Relaxed point defects in CuTe2K3 (R-3c)

Each is one defect in a periodic cell, named by the atoms that it adds and removes. Nearby atoms may have rearranged, and its site needn't be the most stable one. Unless it was free, the lattice is the bulk crystal's, which may come from another functional.

One Cu vacancy (Cu9K30Te20, net moment 1 μB), relaxed in r2SCAN+rVV10:
59
Lattice="0 -10.8312 -6.2555 4.69 -8.1234 -18.7666 14.0701 13.539 12.5111" pbc="T T T"
K 8.036 -13.212 -20.344
Te 4.677 -13.581 -19.481
Te 9.428 -10.815 -18.074
K 6.069 -11.226 -17.322
Te 4.637 -8.148 -16.889
Cu 9.41 -10.835 -15.657
Te 9.308 -5.482 -14.995
K 3.257 -10.384 -14.274
K 7.299 -8.242 -14.343
K 12.628 -5.822 -13.994
Cu 9.336 -5.446 -12.568
Te 4.694 -8.148 -11.951
K 6.018 -5.085 -10.958
K 15.327 -5.05 -10.975
K 11.386 -2.674 -10.887
Te 9.392 -5.391 -10.143
Cu 4.742 -8.111 -9.526
Te 4.693 -2.636 -8.717
Te 14.116 -2.701 -8.641
K 17.522 -3.124 -8.046
K 8.123 -7.733 -7.809
K 12.092 -5.412 -7.784
K 2.714 -5.319 -7.783
K 8.01 -3.09 -7.829
K 12.737 0.378 -7.8
K 16.762 2.746 -7.603
Te 4.754 -8.068 -7.105
Te 9.378 -0.015 -6.984
Cu 4.654 -2.661 -6.293
Cu 14.106 -2.755 -6.218
Te 9.382 -5.4 -5.527
Te 14.007 2.653 -5.406
K 1.998 -8.162 -4.908
K 6.023 -5.794 -4.712
K 10.75 -2.325 -4.682
K 16.046 -0.097 -4.728
K 6.669 -0.003 -4.727
K 10.638 2.318 -4.702
K 1.238 -2.292 -4.465
Te 4.644 -2.715 -3.87
Te 14.067 -2.779 -3.794
Cu 0 -5.416 -3.128
Cu 14.018 2.695 -2.985
Te 9.368 -0.024 -2.368
K 7.374 -2.741 -1.624
K 12.742 -0.331 -1.553
K 3.433 -0.366 -1.536
Te 14.066 2.732 -0.56
Cu 9.425 0.031 0.057
K 6.132 0.407 1.483
K 11.461 2.826 1.831
K 15.503 4.968 1.763
Te 9.452 0.066 2.484
Cu 9.35 5.419 3.145
Te 14.123 2.733 4.378
K 12.691 5.81 4.81
Te 9.332 5.399 5.563
Te 14.083 8.165 6.97
K 10.724 7.797 7.832
